Relaxed structures: Fm-3m Ar(100) on Fm-3m MgS(100)

1 cell of Ar(100) on 1 of MgS(100), with [01-1] along [011]; the film is strained by +0.1% and +0.1% in the plane and +0.1% along its normal. The learned potential PET-MAD placed the film on the substrate, for up to three pairs of terminations. DFT then relaxed up to 6 Å on each side of the interface, with the rest of the substrate held and the rest of the film rigid, and the same atoms of each slab alone.

The interface (Ar7Mg7S7), relaxed in r2SCAN+rVV10:
21
Lattice="3.6629 0 0 0 3.6629 0 0 0 50.4" pbc="T T F"
S 1.83 1.828 7.7
Mg 3.66 3.662 7.883
Mg 1.831 1.831 10.311
S 3.662 3.66 10.391
Mg 0 0 12.955
S 1.831 1.831 12.955
S 0 0 15.545
Mg 1.831 1.831 15.545
Mg 0 0 18.135
S 1.831 1.831 18.135
S 3.662 0.001 20.722
Mg 1.831 1.832 20.786
Mg 3.662 0.001 23.234
S 1.83 1.833 23.419
Ar 3.62 0 26.618
Ar 1.794 1.834 29.319
Ar 3.644 3.658 31.969
Ar 1.812 1.826 34.559
Ar 3.644 3.658 37.149
Ar 1.796 1.819 39.933
Ar 3.589 3.652 42.664

The strained slab of Fm-3m Ar(100) alone (Ar7), relaxed in r2SCAN+rVV10:
7
Lattice="3.6629 0 0 0 3.6629 0 0 0 30.24" pbc="T T F"
Ar 3.569 3.66 7.032
Ar 1.805 1.818 9.784
Ar 3.652 3.655 12.513
Ar 1.82 1.824 15.103
Ar 3.652 3.655 17.694
Ar 1.804 1.817 20.478
Ar 3.597 3.649 23.208
